Relaxed crystal structures

Tm2PbTe (I41/amd), relaxed in r2SCAN+rVV10:
{"group": "I4_1/amd", "origin": 2, "cell": {"a": 6.114, "c": 12.289}, "sites": [["Tm", "8e", 0, 0.25, 0.1201], ["Pb", "4a", 0, 0.75, 0.125], ["Te", "4b", 0, 0.25, 0.375]]}

Cs2Pb2Te3 (C2/c), relaxed in r2SCAN+rVV10:
{"group": "C2/c", "cell": {"a": 14.431, "b": 10.31, "c": 8.389, "beta": 106.14}, "sites": [["Cs", "8f", 0.0907, 0.202, 0.044], ["Pb", "8f", 0.1728, 0.4243, 0.5559], ["Te", "4e", 0, 0.4934, 0.25], ["Te", "8f", 0.1788, 0.141, 0.656]]}

Rb2Pb2Te3 (C2/c), relaxed in r2SCAN+rVV10:
{"group": "C2/c", "cell": {"a": 14.033, "b": 10.042, "c": 8.382, "beta": 105.55}, "sites": [["Rb", "8f", 0.087, 0.2047, 0.0359], ["Pb", "8f", 0.1753, 0.4236, 0.5604], ["Te", "4e", 0, 0.4871, 0.25], ["Te", "8f", 0.178, 0.1328, 0.6711]]}

Rb2Pb2Te3 (I213), relaxed in r2SCAN+rVV10:
{"group": "I2_13", "cell": {"a": 10.27}, "sites": [["Rb", "8a", 0.0909, 0.0909, 0.0909], ["Pb", "8a", 0.3496, 0.3496, 0.3496], ["Te", "12b", 0.4074, 0, 0.25]]}

Pb3SnTe4 (P4/mmm), relaxed in r2SCAN+rVV10:
{"group": "P4/mmm", "cell": {"a": 4.57, "c": 12.929}, "sites": [["Pb", "1a", 0, 0, 0], ["Pb", "2h", 0.5, 0.5, 0.251], ["Sn", "1b", 0, 0, 0.5], ["Te", "1c", 0.5, 0.5, 0], ["Te", "1d", 0.5, 0.5, 0.5], ["Te", "2g", 0, 0, 0.2534]]}

Pb2Sb2Te5 (P-3m1), relaxed in r2SCAN+rVV10:
{"group": "P-3m1", "cell": {"a": 4.418, "c": 17.852}, "sites": [["Pb", "2d", "1/3", "2/3", 0.1105], ["Sb", "2c", 0, 0, 0.3288], ["Te", "1a", 0, 0, 0], ["Te", "2d", "1/3", "2/3", 0.4194], ["Te", "2d", "1/3", "2/3", 0.7797]]}

Tl2Pb2Te3 (C2/c), relaxed in r2SCAN+rVV10:
{"group": "C2/c", "cell": {"a": 13.121, "b": 9.369, "c": 8.547, "beta": 104.14}, "sites": [["Tl", "8f", 0.0901, 0.2064, -0.0014], ["Pb", "8f", 0.1783, 0.4324, 0.5693], ["Te", "4e", 0, 0.4667, 0.25], ["Te", "8f", 0.1524, 0.1192, 0.6498]]}
